Relaxed surfaces of AlGeP (P3m1)

Miller indices refer to the conventional cell with roughly a = 4.0 Å, c = 9.7 Å. A slab's termination, or an adsorbate's site, needn't be the most stable one. Unless it was free, the lattice is the bulk crystal's, which may come from another functional.

A (01-14) slab (12 Al, 12 Ge and 12 P atoms), relaxed in r2SCAN with the first 12 atoms held:
36
Lattice="3.9203 0 0 0 16.6545 0 0 0 23.8608" pbc="T T F"
Al 0 5.531 10.891
P 1.96 6.91 10.904
Al 0 11.047 10.942
Ge 1.96 1.318 10.96
P 1.96 12.415 10.969
Ge 0 16.553 11.005
Ge 0 4.087 12.926
Al 1.96 8.3 12.856
P 0 9.678 12.869
Al 1.96 13.815 12.907
P 0 15.184 12.934
Ge 1.96 2.667 12.97
Ge 1.96 12.544 6.682
P 1.96 1.543 6.844
P 1.96 7.049 6.894
Al 0 0.422 7.412
Al 0 5.938 7.476
Ge 0 11.34 7.475
Al 1.96 2.766 8.869
P 0 4.133 8.947
Al 1.96 8.247 8.921
P 0 9.625 9.029
Ge 1.96 13.709 8.959
Ge 0 15.158 8.974
P 1.96 12.371 14.831
P 1.96 1.261 14.897
Al 0 10.984 14.857
Al 0 16.553 14.926
Ge 0 5.445 14.988
Ge 1.96 6.988 15.002
Al 1.96 14.186 16.286
Al 1.96 3.106 16.352
Ge 0 9.109 16.524
P 0 15.27 16.905
P 0 4.176 17.001
Ge 1.96 7.821 17.42

A (11-20) slab (12 Al, 12 Ge and 12 P atoms), relaxed in r2SCAN:
36
Lattice="6.7902 0 0 0 9.6408 0 0 0 23.7208" pbc="T T F"
Ge 0.165 7.007 6.524
P 2.285 0.783 6.847
P 4.566 3.927 6.855
Ge 4.809 6.177 7.336
Al 0.259 9.393 7.409
Al 2.512 2.981 7.459
Ge 0.987 6.33 8.808
Al 3.31 0.063 8.853
P 5.584 0.812 8.94
Al 5.592 3.178 8.857
Ge 3.27 7.209 8.881
P 1.042 3.972 8.979
P 4.458 3.95 10.841
Ge 6.715 7.182 10.844
Al 6.719 0.047 10.912
P 2.2 0.823 10.863
Al 2.19 3.191 10.932
Ge 4.439 6.316 10.876
Al 3.324 0.047 12.809
Al 5.585 3.191 12.789
Ge 1.044 6.316 12.845
P 5.595 0.823 12.858
P 1.063 3.95 12.88
Ge 3.32 7.182 12.877
P 4.437 3.972 14.741
P 2.189 0.812 14.781
Ge 6.665 7.209 14.84
Al 6.705 0.063 14.867
Al 2.197 3.178 14.864
Ge 4.383 6.33 14.913
Al 5.907 2.981 16.262
Al 3.654 9.393 16.311
Ge 1.414 6.177 16.385
P 5.68 0.783 16.873
P 1.171 3.927 16.866
Ge 3.56 7.007 17.197

A (11-22) slab (12 Al, 12 Ge and 12 P atoms), relaxed in r2SCAN with the first 14 atoms held:
36
Lattice="6.7902 0 0 0 10.4074 0 0 0 24.4758" pbc="T T F"
P 1.132 2.885 10.253
Al 0 8.922 10.592
P 2.263 9.651 10.888
Ge 1.132 5.077 11.144
Ge 3.395 5.872 11.467
Al 2.263 1.433 11.778
P 4.527 2.147 12.068
Al 3.395 8.184 12.407
P 5.659 8.913 12.704
Ge 4.527 4.339 12.96
Ge 0 5.134 13.283
Al 5.659 0.695 13.594
P 1.132 1.408 13.884
Al 0 7.445 14.223
P 2.464 0.619 7.109
Ge 0.828 7.147 7.305
Al 0.69 9.657 7.664
Ge 3.037 7.357 8.186
P 4.601 3.576 8.261
Al 2.587 2.471 8.445
Al 3.539 9.708 8.757
P 5.757 0.023 9.092
Ge 4.472 5.674 9.276
Ge 6.731 6.621 9.604
Al 5.647 2.244 9.901
P 2.251 8.236 14.552
Ge 1.05 3.526 14.904
Ge 3.408 4.363 15.201
Al 2.136 0.033 15.497
Al 3.773 6.805 15.603
P 4.414 0.719 15.663
Ge 5.027 2.863 16.306
P 5.836 7.389 16.431
Al 5.968 9.686 16.64
Ge 0.452 2.826 17.375
P 0.955 0.452 17.483

A (01-13) slab (10 Al, 10 Ge and 10 P atoms), relaxed in r2SCAN with the first 10 atoms held:
30
Lattice="3.9203 0 0 -1.9602 14.0244 0 0 0 25.0679" pbc="T T F"
Ge 1.96 13.356 10.952
Ge 1.96 0.744 11.106
Al 0 4.925 11.628
P 1.96 6.288 11.834
Al 0 10.378 12.451
P 1.96 11.73 12.67
Ge 1.96 1.798 13.285
Ge 0 3.209 13.44
Al 1.96 7.391 13.962
P 0 8.754 14.168
P 1.96 1.553 7.061
Al 0 0.364 7.469
P 1.96 7.006 7.888
Al 0 5.825 8.305
Ge 0 10.846 8.621
Ge 1.96 12.239 8.701
Al 1.96 2.477 9.239
P 0 3.823 9.505
Al 1.96 7.905 10.07
P 0 9.263 10.354
Al 1.96 12.777 14.854
P 1.96 0.128 14.967
Ge 0 4.219 15.69
Ge 1.96 5.708 15.819
Al 0 10.146 16.142
Al 1.96 1.695 16.706
P 1.96 11.318 16.651
P 0 2.682 17.497
Ge -0.001 7.965 17.522
Ge 1.959 6.706 18.119

A (11-21) slab (12 Al, 12 Ge and 12 P atoms), relaxed in r2SCAN with the first 14 atoms held:
36
Lattice="6.7902 0 0 3.3951 9.838 0 0 0 25.2742" pbc="T T F"
Ge 4.527 5.371 10.631
Ge 6.79 6.212 10.802
Al 6.79 8.657 11.299
P 9.054 9.428 11.456
Al 5.659 1.907 11.927
P 1.132 2.661 12.08
Ge 7.922 4.98 12.552
Ge 3.395 5.821 12.723
Al 3.395 8.267 13.22
P 5.659 9.038 13.377
Al 2.263 1.516 13.848
P 4.527 2.271 14.001
Ge 4.527 4.59 14.472
Ge 6.79 5.431 14.643
P 5.61 0.205 7.495
Ge 5.968 6.761 7.469
Al 6.952 9.052 8.009
P 1.185 3.289 8.077
Al 5.914 2.283 8.464
Ge 7.889 5.582 8.584
Ge 3.532 6.59 8.76
Al 3.323 9.025 9.338
P 2.151 0.035 9.656
Al 2.21 2.361 9.97
P 4.493 3.052 10.174
Al 6.758 7.872 15.18
P 9.033 8.663 15.267
Al 5.683 1.133 15.795
P 1.143 1.914 15.897
Ge 7.726 4.183 16.544
Al 3.745 7.471 16.607
Ge 3.386 5.001 16.697
Al 2.684 0.682 17.154
P 5.808 8.227 17.334
P 4.73 1.51 17.887
Ge 5.24 3.831 17.972

A (01-12) slab (10 Al, 10 Ge and 10 P atoms), relaxed in r2SCAN with the first 11 atoms held:
30
Lattice="3.9203 0 0 0 11.792 0 0 0 27.3914" pbc="T T F"
Ge 1.96 11.699 11.173
Al 1.96 7.13 11.622
P 0 8.411 12.104
Al 0 3.902 12.511
P 1.96 5.197 12.984
Ge 1.96 0.509 13.517
Ge 0 1.862 13.948
Al 0 9.085 14.398
P 1.96 10.366 14.88
Al 1.96 5.857 15.287
P 0 7.152 15.759
P 1.96 1.495 7.364
Ge 1.96 8.313 7.502
Al 0 0.21 7.565
Ge 0 9.641 8.311
Al 0 5.294 9.349
P 1.96 6.556 9.266
Al 1.96 1.919 9.662
P 0 3.185 10.239
Ge 0 10.317 10.673
Ge 0 2.439 16.327
Ge 1.96 3.836 16.787
Al 1.96 10.871 17.229
P 0 0.423 17.592
Al 0 7.988 18.013
P 1.96 9.089 18.706
Ge 0 5.684 19.188
Ge 1.96 4.285 19.295
Al 0 1.56 19.614
P 1.96 2.343 20.624
